Relaxed point defects in Y3InO6 (R-3)

Each is one defect in a periodic cell, named by the atoms that it adds and removes. Nearby atoms may have rearranged, and its site needn't be the most stable one. Unless it was free, the lattice is the bulk crystal's, which may come from another functional.

One O vacancy (In8O47Y24), relaxed in r2SCANh:
79
Lattice="0 0 -11.0442 -9.5013 5.4856 -3.6814 0 10.9712 3.6814" pbc="T T T"
O -8.489 6.824 -13.268
Y -7.216 5.144 -12.505
O -8.758 9.247 -11.794
O -1.149 3.958 -10.275
O -7.614 5.25 -10.303
O -5.881 12.181 -10.284
O -8.89 14.956 -9.79
O -4.132 6.684 -9.694
O -6.411 8.457 -9.688
O -3.773 9.517 -9.67
Y -8.058 12.862 -9.665
Y -3.299 4.601 -9.635
Y -8.63 8.786 -9.641
In -4.751 13.705 -9.193
Y -6.212 6.359 -8.81
Y -2.416 7.883 -8.771
Y -5.663 10.418 -8.758
Y -0.893 2.205 -8.73
O -3.125 2.526 -8.735
O -5.385 4.277 -8.746
O -7.867 10.744 -8.737
O -1.912 5.707 -8.129
O -8.343 7.011 -8.136
O -4.01 11.941 -8.133
O -6.667 13.929 -8.142
In -9.5 10.97 -7.358
O -0.769 1.768 -6.563
O -5.837 6.712 -6.636
O -2.827 8.017 -6.602
O -5.528 9.977 -6.595
O -3.717 4.048 -5.981
Y -2.331 5.831 -5.956
Y -7.907 7.347 -6.006
O -8.905 9.372 -5.967
Y -3.877 11.527 -5.955
O -8.487 12.26 -5.974
Y -7.099 14.047 -5.969
O -1.666 11.232 -5.919
In -4.713 8.239 -5.521
In -9.498 16.448 -5.529
Y -2.406 2.404 -5.062
Y -5.616 4.931 -5.09
O -7.828 5.303 -5.116
O -0.609 7.033 -5.055
Y -1.409 9.157 -5.138
Y -7.165 10.632 -5.073
O -1.029 4.182 -5.039
O -5.784 12.4 -5.047
O -3.606 9.769 -4.464
O -3.986 6.471 -4.449
O -6.621 8.445 -4.446
O -8.743 14.699 -4.44
In -4.757 13.714 -3.674
O -2.755 2.475 -2.85
O -5.486 4.475 -2.927
O -1.129 9.439 -2.932
O -7.607 10.738 -2.917
O -1.643 5.703 -2.284
Y -3.883 6.037 -2.281
Y -7.102 8.563 -2.273
Y -3.287 10.081 -2.308
O -4.122 12.176 -2.297
O -6.393 13.947 -2.294
Y -8.635 14.307 -2.237
Y -1.471 3.673 -1.378
O -5.776 6.907 -1.398
Y -0.876 7.692 -1.393
O -3.104 8.001 -1.383
O -5.372 9.767 -1.388
Y -6.215 11.855 -1.408
O -3.608 4.27 -0.769
O -1.908 11.173 -0.771
O -8.358 12.508 -0.78
In -0.141 0.365 -0.171
In -4.766 8.222 -0.023
O -0.761 7.242 0.771
Y -2.417 11.221 1.367
In -0.002 5.497 1.841
O -1.064 9.68 2.245
